Relaxed structures from a DFT study of a Si dangling bond (backed by three Si) near the interface of Al-doped HfO2/SiO2 on Si(001)

They can include metastable forms and reference structures, such as a clean host or a free molecule. Learned potentials proposed many of the starting structures, and made any amorphous part.

A periodic cell (Al4H3Hf30O130Si122, charge +1), relaxed in r2SCAN:
289
Lattice="10.8885 0 0 0 10.8885 0 1.0586 -0.7859 38.2747" pbc="T T T"
O 2.975 2.801 0.153
Si 9.416 9.181 0.273
Si 1.965 1.552 0.377
Si 9.977 4.227 0.427
Si 6.521 0.798 0.547
Si 1.237 6.491 0.508
Si 7.299 6.87 0.513
Si 4.109 3.847 0.654
Si 4.901 9.976 0.958
Si 0.226 2.587 1.658
Si 0.098 8.106 1.727
Si 8.344 10.769 1.679
Si 5.643 2.575 1.844
Si 8.433 5.329 1.824
Si 2.859 5.403 1.838
Si 5.668 7.989 1.791
Si 2.954 10.833 1.82
Si 9.709 1.274 3.032
Si 1.502 3.979 3.139
Si 7.015 3.986 3.128
Si 1.515 9.443 3.072
Si 4.231 6.746 3.168
Si 9.69 6.764 3.188
Si 6.981 9.472 3.15
Si 4.256 1.318 3.267
Si 0.168 -0.07 4.437
Si 8.378 2.631 4.468
Si 0.164 5.37 4.503
Si 5.628 5.357 4.478
Si 2.876 8.124 4.495
Si 8.307 8.076 4.545
Si 5.62 -0.076 4.554
Si 2.852 2.673 4.553
Si 1.54 6.725 5.848
Si 9.7 9.466 5.83
Si 1.506 1.271 5.867
Si 7.009 1.296 5.859
Si 4.266 4.021 5.859
Si 9.701 4.003 5.863
Si 6.953 6.712 5.887
Si 4.242 9.449 5.889
Si 2.88 -0.069 7.241
Si 8.357 -0.071 7.207
Si 11.055 2.644 7.232
Si 5.623 2.651 7.208
Si 2.914 5.383 7.21
Si 8.338 5.356 7.239
Si 5.598 8.081 7.246
Si 11.047 8.082 7.194
Si 4.261 1.303 8.587
Si 9.69 1.28 8.585
Si 1.554 4.02 8.563
Si 6.96 4.005 8.59
Si 4.239 6.725 8.606
Si 9.697 6.743 8.593
Si 1.497 9.442 8.571
Si 6.985 9.471 8.566
Si 5.638 -0.055 9.943
Si 11.029 -0.093 9.944
Si 8.317 2.624 9.932
Si 2.897 2.665 9.948
Si 11.098 5.384 9.929
Si 2.861 8.092 9.93
Si 8.326 8.121 9.948
Si 5.608 5.369 9.957
Si 9.72 3.984 11.216
Si 4.245 9.457 11.245
Si 1.524 1.263 11.262
Si 4.261 4.011 11.333
Si 1.538 6.753 11.341
Si 6.951 6.767 11.294
Si 6.99 1.285 11.361
Si 9.66 9.476 11.355
Si 8.395 5.384 12.526
Si 2.917 -0.07 12.606
Si 11.02 2.592 12.599
Si 5.629 2.659 12.707
Si 2.934 5.403 12.695
Si 5.542 8.118 12.663
Si 11.042 8.122 12.693
Si 8.308 -0.077 12.792
Si 1.518 3.976 13.876
Si 7.032 4.11 13.93
Si 4.254 1.266 14.027
Si 9.666 6.726 13.988
Si 1.566 9.478 14
Si 9.703 1.303 14.129
Si 4.263 6.745 14.143
Si 6.863 9.446 14.109
Si 2.704 2.511 15.249
Si 10.872 5.111 15.2
Si 6.2 5.884 15.227
Si 7.854 7.621 15.178
Si 0.561 0.229 15.341
Si 8.564 3.02 15.311
Si 3.001 8.287 15.445
Si 5.217 10.541 15.473
O 9.74 4.071 15.747
O 1.606 1.407 15.774
O 4.115 9.398 15.895
H 3.316 3.182 16.421
O 0.823 5.595 16.497
H 8.203 7.945 16.579
O 7.809 2.647 16.706
O 6.109 5.391 16.784
O 2.266 7.734 16.805
O 11.14 10.391 16.77
O 5.625 0.347 16.878
Si 1.171 6.771 17.537
O 9.761 1.415 17.859
O 10.682 7.546 17.872
Si 8.336 2.113 18.142
Si 10.516 0.029 18.16
O 4.015 5.076 18.241
Si 5.554 5.559 18.281
Si 5.971 0.163 18.46
O 9.487 9.775 18.644
O 7.272 1.08 18.723
O 6.37 9.514 18.711
O 5.644 7.074 18.807
O 1.729 6.101 18.899
O 8.192 7.589 18.953
Si 9.685 8.198 18.965
O 8.546 3.261 19.259
O 6.348 4.612 19.304
O 0.704 0.278 19.355
Si 2.942 5.168 19.44
Si 6.715 8.116 19.425
O 4.813 0.647 19.476
O 2.462 3.655 19.838
Si 7.553 4.099 20.22
O 10.345 8.043 20.426
O 8.458 5.339 20.788
O 3.614 5.831 20.756
Si 11.18 0.623 20.89
O 9.555 0.904 20.891
O 6.65 8.201 21.032
O 6.865 0.159 21.316
Si 2.242 3.032 21.317
O 0.99 2.002 21.362
O 6.897 3.252 21.45
Hf 4.907 0.753 21.459
Si 8.337 0.457 21.83
O 0.629 10.278 21.88
O 3.521 2.259 21.96
Si 8.983 5.789 22.236
O 1.898 7.867 22.16
O 3.855 10.205 22.175
O 1.903 4.306 22.283
Hf 10.826 8.436 22.255
O 10.581 5.77 22.516
Hf 3.019 6.343 22.548
Al 7.486 8.591 22.472
O 8.823 9.878 22.532
O 8.774 7.369 22.649
O 8.211 1.394 23.167
O 8.17 4.825 23.274
O 5.489 1.458 23.382
Hf 6.87 2.964 23.435
Al 0.703 4.713 23.533
O 4.202 7.626 23.467
Hf 2.86 9.355 23.604
O 6.865 8.986 24.066
O 0.769 8.764 24.227
O 1.896 5.847 24.262
O 5.138 3.776 24.378
Hf 3.836 2.068 24.482
O 10.418 3.85 24.53
O 2.612 0.368 24.578
Hf 8.598 -0.228 24.654
O 10.336 0.685 24.668
O 2.167 3.249 24.827
Hf 5.54 7.929 25.244
Hf 8.71 5.139 25.271
O 6.931 6.187 25.293
O 7.583 3.409 25.376
O 3.929 9.272 25.392
Hf 11.258 2.193 25.451
O 10.231 6.307 25.696
O 7.575 0.839 25.833
O 4.308 6.267 25.847
Hf 11.031 8.15 26.029
O 9.307 9.315 25.996
Hf 2.487 5.154 26.091
Hf 5.687 4.733 26.163
O 4.333 1.426 26.337
Hf 2.963 -0.184 26.673
O 1.535 1.395 26.884
O 3.906 4.002 26.963
O 1.508 6.743 27.039
O 6.328 8.506 27.025
O 10.07 2.272 27.148
O 0.959 4.226 27.132
O 1.464 9.302 27.112
Hf 8.074 2.223 27.163
O 8.685 4.691 27.347
O 6.283 3.225 27.576
O 9.942 7.632 27.823
O 6.141 5.855 27.906
Hf 10.443 5.646 27.999
Hf 8.681 9.242 28
O 3.867 9.06 28.206
O 7.966 0.343 28.309
Hf 4.43 2.413 28.308
Hf 0.977 2.575 28.516
O 3.14 0.751 28.558
Hf 5.628 7.673 28.731
Hf 2.075 7.965 28.652
O 3.633 6.605 29.026
O 10.201 9.931 29.053
O 2.749 3.318 29.207
Hf 7.121 4.694 29.192
O 7.982 2.807 29.421
O 7.638 8.242 29.355
O 5.453 0.916 29.469
O 10.839 4.076 29.479
O 11.655 6.59 29.614
O 5.228 3.879 29.82
O 8.933 5.747 29.786
Hf 3.893 -0.563 29.893
Hf 7.425 1.049 30.06
O 1.899 9.464 30.11
Hf 3.604 5 30.211
O 11.708 1.474 30.286
O 6.466 6.303 30.46
O 5.071 8.679 30.484
Hf 10.96 -0.456 30.733
Al 8.1 7.081 30.745
Hf 10.942 5.345 31.041
O 8.933 0.169 31.128
O 1.98 4.85 31.467
O 3.835 -0.049 31.785
O 6.584 0.327 31.831
O 4.055 6.132 31.81
Al 1.225 2.175 31.894
O 7.506 8.246 32.006
O 9.493 6.611 32.055
O 10.115 9.16 32.247
Hf 5.451 7.615 32.251
O 10.893 3.447 32.362
O 11.481 0.64 32.632
O 2.755 2.461 32.649
O 0.963 7.069 32.555
Si 5.168 0.014 32.652
Hf 7.993 10.023 32.733
Si 10.402 7.695 32.911
O 7.287 3.438 33.145
O 6.297 6.051 33.218
O 5.676 9.48 33.236
Hf 2.575 6.011 33.255
O 3.554 7.983 33.388
O 5.121 1.373 33.512
O 4.686 3.926 33.515
O 9.174 1.4 33.608
Si 3.946 2.484 33.712
Si 6.193 4.552 33.732
Si 10.71 0.925 34.033
Si 10.974 3.708 34.026
Si 8.312 2.713 34.201
O 1.089 4.906 34.227
O 10.141 7.967 34.512
O 9.435 3.842 34.565
O 7.621 -0.476 34.677
O 3.485 -0.448 34.672
O 11.424 2.243 34.655
Si 3.246 8.845 34.736
O 10.704 -0.359 34.995
O 3.512 5.867 35.029
O 1.669 8.603 35.039
O 3.521 2.12 35.257
O 6.578 4.566 35.292
O 7.5 2.051 35.43
Si 11.049 8.994 35.434
Si 7.076 0.522 35.819
Si 3.891 0.636 35.833
O 4.102 8.243 35.98
O 5.475 0.452 36.176
Si 3.947 6.657 36.341
Si 6.378 4.945 36.814
O 5.348 6.172 36.992
O 10.868 8.893 37.034
O 2.918 0.243 37.098
O 7.839 0.206 37.225
O 7.789 5.382 37.446
H 10.368 2.903 37.489
O 2.838 6.535 37.508
O 5.848 3.637 37.581
O 1.254 4.566 38.228
O 9.364 7.241 38.257

A periodic cell (Al4H3Hf30O130Si122, charge +1), relaxed in HSE06:
289
Lattice="10.8885 0 0 0 10.8885 0 1.0586 -0.7859 38.2747" pbc="T T T"
O 8.31 8.041 0.003
O 2.988 2.812 0.17
Si 9.421 9.193 0.28
Si 1.971 1.574 0.391
Si 9.977 4.242 0.454
Si 1.238 6.497 0.534
Si 7.306 6.892 0.537
Si 6.532 0.821 0.576
Si 4.111 3.865 0.672
Si 4.909 10.012 1.05
Si 0.234 2.603 1.673
Si 0.1 8.122 1.738
Si 8.353 10.778 1.696
Si 2.932 -0.031 1.842
Si 8.436 5.348 1.845
Si 5.68 8.009 1.826
Si 5.65 2.601 1.858
Si 2.861 5.414 1.86
Si 9.723 1.282 3.042
Si 7.027 4 3.146
Si 1.516 9.449 3.09
Si 1.518 3.98 3.155
Si 4.238 6.753 3.184
Si 9.705 6.773 3.203
Si 7.016 9.479 3.181
Si 4.279 1.319 3.273
Si 0.176 -0.059 4.45
Si 8.393 2.642 4.472
Si 0.182 5.376 4.509
Si 5.637 5.368 4.488
Si 2.886 8.136 4.502
Si 5.643 -0.068 4.562
Si 2.869 2.674 4.561
Si 8.327 8.083 4.562
Si 1.55 6.739 5.85
Si 9.713 9.479 5.842
Si 1.516 1.282 5.873
Si 7.022 1.313 5.861
Si 4.275 4.03 5.862
Si 9.711 4.018 5.865
Si 6.961 6.723 5.895
Si 4.251 9.464 5.889
Si 2.892 -0.056 7.239
Si 8.366 -0.055 7.205
Si 5.635 2.666 7.206
Si 11.065 2.662 7.229
Si 2.922 5.397 7.204
Si 8.347 5.37 7.236
Si 5.606 8.098 7.242
Si 11.061 8.098 7.193
Si 4.273 1.318 8.579
Si 9.702 1.295 8.577
Si 1.563 4.039 8.555
Si 6.973 4.017 8.585
Si 4.249 6.738 8.596
Si 9.709 6.758 8.583
Si 1.512 9.456 8.567
Si 6.992 9.489 8.558
Si 11.043 -0.076 9.93
Si 5.649 -0.037 9.932
Si 8.329 2.638 9.921
Si 2.906 2.684 9.928
Si 5.618 5.382 9.939
Si 11.106 5.401 9.918
Si 2.873 8.107 9.918
Si 8.337 8.139 9.926
Si 1.532 1.292 11.241
Si 9.729 4.001 11.202
Si 4.253 9.477 11.227
Si 7.001 1.304 11.346
Si 4.269 4.027 11.312
Si 1.545 6.771 11.325
Si 6.962 6.784 11.264
Si 9.667 9.495 11.331
Si 8.397 5.404 12.496
Si 2.927 -0.035 12.574
Si 11.029 2.615 12.583
Si 5.559 8.133 12.623
Si 5.638 2.681 12.684
Si 2.94 5.417 12.668
Si 11.044 8.143 12.665
Si 8.323 -0.057 12.766
Si 1.526 4 13.863
Si 7.033 4.14 13.904
Si 4.268 1.288 14.005
Si 9.666 6.742 13.954
Si 1.558 9.526 13.951
Si 9.707 1.329 14.11
Si 4.277 6.765 14.093
Si 6.879 9.457 14.062
Si 7.856 7.636 15.141
Si 2.717 2.531 15.224
Si 10.867 5.133 15.175
Si 6.199 5.91 15.206
Si 0.562 0.261 15.327
Si 8.559 3.046 15.28
Si 3.008 8.325 15.34
Si 5.24 10.545 15.42
O 1.617 1.43 15.739
O 9.739 4.089 15.714
O 4.128 9.412 15.81
H 3.328 3.196 16.399
O 0.795 5.644 16.474
H 8.21 7.965 16.538
O 7.773 2.687 16.659
O 2.241 7.793 16.678
O 5.665 0.286 16.844
O 6.1 5.435 16.767
O 11.135 10.45 16.766
Si 1.16 6.867 17.45
O 9.677 1.425 17.801
O 10.681 7.642 17.799
Si 10.486 0.087 18.143
Si 8.271 2.145 18.101
O 4.017 5.146 18.228
Si 5.564 5.591 18.273
Si 5.977 0.113 18.433
O 7.186 1.149 18.7
O 6.502 9.507 18.698
O 9.507 9.814 18.671
O 1.757 6.3 18.827
O 5.697 7.096 18.815
O 8.262 7.58 18.96
Si 9.731 8.236 18.955
O 8.519 3.281 19.219
O 0.641 0.426 19.344
O 6.34 4.634 19.298
O 4.772 0.468 19.428
Si 2.898 5.303 19.375
Si 6.79 8.111 19.428
O 2.252 3.847 19.706
Si 7.548 4.107 20.206
O 10.424 8.077 20.4
O 3.56 5.92 20.714
O 8.47 5.318 20.797
Si 11.12 0.762 20.876
O 9.492 0.986 20.949
O 6.733 8.184 21.038
Si 2.231 3.107 21.142
O 6.814 0.216 21.312
O 0.924 2.147 21.339
Hf 4.825 0.728 21.4
O 3.545 2.261 21.442
O 6.9 3.257 21.437
Si 8.275 0.462 21.85
O 11.489 10.409 21.848
Si 9.067 5.688 22.24
O 1.875 7.91 22.19
Hf 10.854 8.583 22.215
O 3.813 10.188 22.209
O 2.065 4.292 22.267
O 10.62 5.445 22.526
Hf 2.953 6.333 22.52
Al 7.58 8.483 22.484
O 8.804 9.867 22.508
O 8.932 7.304 22.634
O 8.099 1.333 23.229
O 8.148 4.81 23.281
O 5.277 1.548 23.394
Hf 6.785 2.958 23.399
O 4.162 7.565 23.505
Al 0.816 4.462 23.569
Hf 2.88 9.348 23.656
O 6.924 8.888 24.07
O 0.76 8.786 24.238
O 5.135 3.833 24.343
O 1.866 5.779 24.276
O 10.383 3.765 24.602
Hf 8.52 -0.288 24.676
O 2.679 0.371 24.672
O 10.28 0.589 24.673
O 2.011 3.198 24.681
Hf 3.845 2.152 24.778
Hf 5.533 7.851 25.235
Hf 8.729 5.046 25.251
O 6.918 6.127 25.303
O 7.52 3.372 25.381
O 3.937 9.211 25.43
Hf 11.212 2.081 25.455
O 10.171 6.274 25.808
O 7.582 0.804 25.893
O 4.29 6.203 25.922
Hf 11.019 8.125 26.025
O 9.279 9.27 26.031
Hf 2.468 5.158 26.079
Hf 5.702 4.692 26.157
O 4.45 1.249 26.475
O 3.857 3.719 26.641
Hf 2.984 -0.253 26.718
O 1.612 1.443 26.862
O 1.531 6.751 27.014
O 6.251 8.442 27.017
O 1.435 9.289 27.121
Hf 8.069 2.214 27.194
O 10.083 2.201 27.184
O 0.958 4.241 27.163
O 8.664 4.605 27.358
O 6.255 3.204 27.6
O 6.1 5.809 27.923
O 10.03 7.662 27.892
Hf 10.407 5.628 28.002
Hf 8.736 9.252 28.042
O 3.822 9.047 28.237
Hf 4.431 2.346 28.337
O 7.949 0.324 28.351
Hf 0.983 2.575 28.508
O 3.094 0.729 28.62
Hf 5.606 7.644 28.732
Hf 2.03 7.942 28.658
O 3.61 6.581 29.034
O 2.777 3.36 29.126
O 10.223 9.995 29.076
Hf 7.098 4.666 29.203
O 7.641 8.221 29.333
O 7.951 2.781 29.442
O 5.425 0.896 29.51
O 10.823 4.049 29.491
O 11.666 6.534 29.616
O 5.213 3.859 29.839
O 8.918 5.731 29.772
Hf 3.853 -0.598 29.934
Hf 7.405 1.026 30.091
O 1.872 9.438 30.142
Hf 3.596 4.988 30.23
O 0.846 1.498 30.317
O 6.459 6.291 30.462
O 5.059 8.653 30.491
Al 8.093 7.07 30.729
Hf 10.967 -0.431 30.769
Hf 10.94 5.317 31.044
O 8.92 0.157 31.166
O 1.977 4.817 31.482
O 3.828 -0.095 31.827
O 4.046 6.113 31.834
O 6.571 0.289 31.851
Al 1.234 2.19 31.928
O 9.498 6.608 32.035
O 7.504 8.224 32
Hf 5.454 7.587 32.255
O 10.12 9.151 32.252
O 10.893 3.446 32.401
O 0.957 7.042 32.564
Si 5.164 -0.023 32.682
O 11.483 0.652 32.655
O 2.774 2.453 32.669
Hf 7.985 9.993 32.749
Si 10.403 7.683 32.905
O 7.307 3.425 33.185
O 6.298 6.024 33.224
Hf 2.569 5.998 33.277
O 5.689 9.444 33.254
O 3.554 7.965 33.408
O 5.124 1.341 33.531
O 9.186 1.405 33.647
O 4.712 3.895 33.557
Si 3.961 2.46 33.735
Si 6.209 4.536 33.763
Si 10.717 0.927 34.059
Si 10.979 3.701 34.063
Si 8.325 2.706 34.247
O 1.094 4.896 34.257
O 10.143 7.963 34.507
O 9.447 3.833 34.612
O 3.498 -0.47 34.697
O 7.624 -0.483 34.69
O 11.436 2.238 34.684
Si 3.245 8.827 34.752
O 10.71 -0.368 35.003
O 3.505 5.86 35.047
O 1.666 8.595 35.043
O 3.53 2.095 35.272
O 6.608 4.571 35.319
Si 11.048 8.984 35.436
O 7.514 2.035 35.469
Si 7.083 0.504 35.839
Si 3.902 0.618 35.852
O 4.091 8.23 35.999
O 5.484 0.437 36.191
Si 3.944 6.647 36.357
Si 6.388 4.958 36.835
O 5.354 6.18 36.993
O 10.867 8.887 37.036
O 2.934 0.243 37.122
O 7.83 0.172 37.248
H 10.374 2.915 37.516
O 7.787 5.405 37.478
O 2.85 6.522 37.531
O 5.854 3.659 37.607
O 1.257 4.575 38.26

A periodic cell (Al4H3Hf30O130Si122, net moment 1 μB), relaxed in HSE06:
289
Lattice="10.8885 0 0 0 10.8885 0 1.0586 -0.7859 38.2747" pbc="T T T"
O 8.306 8.018 -0.003
O 2.975 2.795 0.163
Si 9.398 9.181 0.297
Si 1.957 1.552 0.411
Si 9.959 4.25 0.475
Si 1.228 6.491 0.546
Si 6.453 0.749 0.57
Si 7.261 6.909 0.567
Si 4.098 3.847 0.672
Si 4.806 9.938 0.712
Si 0.223 2.605 1.675
Si 0.098 8.122 1.747
Si 8.313 10.761 1.698
Si 5.639 2.574 1.848
Si 5.675 8.1 1.826
Si 2.974 10.843 1.801
Si 2.866 5.414 1.86
Si 8.418 5.359 1.856
Si 9.709 1.266 3.028
Si 7.017 3.981 3.136
Si 1.54 9.463 3.066
Si 1.529 3.969 3.157
Si 4.265 6.771 3.155
Si 9.715 6.762 3.215
Si 7.041 9.427 3.2
Si 4.259 1.294 3.251
Si 0.186 -0.063 4.434
Si 5.651 -0.09 4.529
Si 8.39 2.629 4.464
Si 0.196 5.363 4.51
Si 5.642 5.372 4.473
Si 2.894 8.13 4.483
Si 2.891 2.667 4.556
Si 8.364 8.085 4.579
Si 7.016 1.297 5.845
Si 1.562 6.739 5.843
Si 9.745 9.476 5.85
Si 1.522 1.284 5.861
Si 4.283 4.036 5.855
Si 9.712 4.007 5.857
Si 6.977 6.719 5.886
Si 4.259 9.46 5.874
Si 2.898 -0.061 7.226
Si 8.373 -0.059 7.193
Si 5.643 2.663 7.194
Si 11.07 2.656 7.222
Si 2.931 5.398 7.199
Si 8.352 5.362 7.23
Si 5.614 8.093 7.229
Si 11.084 8.098 7.197
Si 1.57 4.036 8.546
Si 7 9.484 8.547
Si 4.28 1.314 8.567
Si 9.707 1.289 8.571
Si 6.982 4.008 8.58
Si 4.26 6.737 8.591
Si 9.719 6.753 8.574
Si 1.53 9.453 8.568
Si 11.051 -0.081 9.923
Si 5.658 -0.041 9.922
Si 8.337 2.632 9.918
Si 2.914 2.68 9.918
Si 5.627 5.377 9.932
Si 11.114 5.397 9.912
Si 2.889 8.106 9.919
Si 8.345 8.134 9.917
Si 1.539 1.29 11.235
Si 9.736 3.998 11.198
Si 4.265 9.476 11.226
Si 7.008 1.299 11.341
Si 4.276 4.022 11.305
Si 1.555 6.768 11.319
Si 6.971 6.78 11.258
Si 9.675 9.49 11.324
Si 8.404 5.401 12.492
Si 2.935 -0.038 12.569
Si 11.038 2.613 12.579
Si 5.57 8.13 12.62
Si 5.645 2.677 12.679
Si 2.948 5.412 12.663
Si 11.052 8.139 12.659
Si 8.331 -0.062 12.761
Si 1.534 3.996 13.863
Si 7.039 4.136 13.901
Si 9.676 6.737 13.949
Si 1.565 9.523 13.947
Si 4.274 1.284 14.002
Si 9.714 1.326 14.105
Si 4.285 6.761 14.088
Si 6.889 9.453 14.062
Si 7.865 7.63 15.138
Si 2.723 2.525 15.221
Si 10.872 5.129 15.172
Si 6.207 5.907 15.201
Si 0.569 0.258 15.322
Si 8.567 3.044 15.275
Si 3.017 8.323 15.334
Si 5.247 10.54 15.415
O 1.624 1.424 15.747
O 9.746 4.085 15.719
O 4.135 9.408 15.816
H 3.333 3.187 16.399
O 0.793 5.641 16.481
H 8.215 7.953 16.539
O 7.782 2.687 16.662
O 2.248 7.791 16.677
O 5.668 0.28 16.847
O 6.107 5.439 16.77
O 11.138 10.451 16.768
Si 1.166 6.867 17.445
O 9.684 1.428 17.816
O 10.691 7.645 17.807
Si 10.494 0.087 18.142
Si 8.275 2.146 18.101
O 4.024 5.148 18.236
Si 5.572 5.593 18.272
Si 5.982 0.113 18.431
O 7.189 1.15 18.703
O 6.508 9.509 18.711
O 9.513 9.816 18.677
O 1.762 6.302 18.828
O 5.706 7.094 18.827
O 8.271 7.582 18.974
Si 9.738 8.239 18.959
O 8.522 3.278 19.227
O 0.646 0.423 19.349
O 6.344 4.632 19.301
O 4.78 0.467 19.434
Si 2.902 5.308 19.377
Si 6.797 8.112 19.436
O 2.257 3.852 19.712
Si 7.55 4.106 20.209
O 10.43 8.083 20.407
O 3.558 5.925 20.72
O 8.472 5.316 20.803
Si 11.124 0.763 20.879
O 9.496 0.987 20.958
O 6.738 8.184 21.047
Si 2.235 3.108 21.145
O 6.818 0.217 21.322
O 0.927 2.149 21.34
Hf 4.828 0.727 21.404
O 3.548 2.26 21.445
O 6.9 3.259 21.443
Si 8.279 0.463 21.858
O 0.606 10.414 21.855
Si 9.07 5.686 22.246
O 1.876 7.912 22.198
Hf 10.856 8.587 22.221
O 3.816 10.189 22.216
O 2.07 4.291 22.273
O 10.622 5.439 22.529
Hf 2.954 6.334 22.526
Al 7.585 8.483 22.492
O 8.808 9.868 22.516
O 8.937 7.303 22.64
O 8.101 1.335 23.236
O 8.149 4.811 23.288
O 5.277 1.549 23.402
Hf 6.784 2.96 23.406
O 4.164 7.565 23.511
Al 0.819 4.458 23.575
Hf 2.881 9.351 23.665
O 6.926 8.888 24.077
O 0.76 8.788 24.245
O 5.134 3.836 24.345
O 1.867 5.777 24.282
O 10.382 3.766 24.607
Hf 8.521 -0.284 24.685
O 2.682 0.37 24.678
O 10.281 0.594 24.682
O 2.007 3.195 24.681
Hf 3.844 2.154 24.788
Hf 5.534 7.851 25.244
Hf 8.73 5.046 25.259
O 6.917 6.128 25.307
O 7.518 3.373 25.385
O 3.939 9.21 25.437
Hf 11.21 2.087 25.469
O 10.17 6.278 25.804
O 7.58 0.805 25.901
O 4.289 6.204 25.927
Hf 11.016 8.127 26.033
O 9.279 9.276 26.04
Hf 2.466 5.161 26.087
Hf 5.701 4.692 26.163
O 4.45 1.248 26.482
O 3.855 3.718 26.637
Hf 2.985 -0.253 26.73
O 1.612 1.444 26.869
O 1.528 6.752 27.02
O 6.25 8.441 27.024
O 1.433 9.29 27.127
Hf 8.067 2.214 27.207
O 10.081 2.201 27.195
O 0.954 4.239 27.16
O 8.664 4.606 27.361
O 6.252 3.204 27.602
O 6.098 5.809 27.925
O 10.022 7.661 27.892
Hf 10.408 5.629 28.013
Hf 8.735 9.255 28.054
O 3.821 9.051 28.24
Hf 4.431 2.346 28.349
O 7.944 0.327 28.36
Hf 0.986 2.578 28.522
O 3.092 0.731 28.629
Hf 5.606 7.644 28.744
Hf 2.029 7.945 28.669
O 3.608 6.583 29.037
O 2.778 3.366 29.126
O 10.222 9.994 29.082
Hf 7.098 4.67 29.209
O 7.64 8.224 29.341
O 7.95 2.783 29.444
O 5.422 0.898 29.514
O 10.829 4.058 29.492
O 11.66 6.542 29.616
O 5.214 3.856 29.842
O 8.915 5.734 29.775
Hf 3.852 -0.597 29.946
Hf 7.404 1.029 30.106
O 1.871 9.44 30.147
Hf 3.601 4.993 30.242
O 0.843 1.501 30.322
O 6.456 6.289 30.458
O 5.056 8.655 30.495
Al 8.087 7.071 30.744
Hf 10.958 -0.43 30.783
Hf 10.942 5.324 31.06
O 8.918 0.162 31.168
O 1.978 4.825 31.476
O 3.825 -0.096 31.835
O 4.042 6.127 31.834
O 6.564 0.29 31.854
Al 1.227 2.191 31.939
O 9.489 6.61 32.039
O 7.495 8.228 32.009
O 10.114 9.15 32.247
Hf 5.445 7.6 32.278
O 10.889 3.456 32.392
O 0.944 7.04 32.552
Si 5.156 -0.012 32.699
O 11.472 0.653 32.658
O 2.77 2.463 32.663
Hf 7.972 10 32.77
Si 10.396 7.687 32.911
O 7.296 3.442 33.175
O 6.287 6.035 33.227
Hf 2.568 6.01 33.286
O 5.691 9.456 33.264
O 3.546 7.981 33.404
O 5.123 1.369 33.511
O 9.177 1.42 33.636
O 4.7 3.912 33.558
Si 3.954 2.473 33.739
Si 6.201 4.547 33.775
Si 10.7 0.932 34.064
Si 10.968 3.71 34.06
Si 8.311 2.721 34.241
O 1.083 4.906 34.242
O 10.13 7.968 34.505
O 9.437 3.848 34.597
O 3.507 -0.458 34.692
O 7.621 -0.466 34.694
O 11.428 2.246 34.672
Si 3.231 8.842 34.755
O 10.686 -0.364 35.001
O 3.49 5.872 35.041
O 1.647 8.618 35.017
O 3.518 2.1 35.266
O 6.613 4.578 35.321
O 7.503 2.048 35.454
Si 11.032 8.989 35.45
Si 7.087 0.52 35.862
Si 3.894 0.627 35.87
O 4.065 8.229 35.994
O 5.481 0.461 36.173
Si 3.929 6.648 36.366
Si 6.378 4.949 36.849
O 5.341 6.172 36.973
O 10.857 8.876 37.039
O 2.914 0.246 37.116
O 7.851 0.221 37.254
H 10.36 2.92 37.534
O 7.769 5.39 37.5
O 2.829 6.507 37.523
O 5.819 3.644 37.588
O 1.246 4.573 38.264
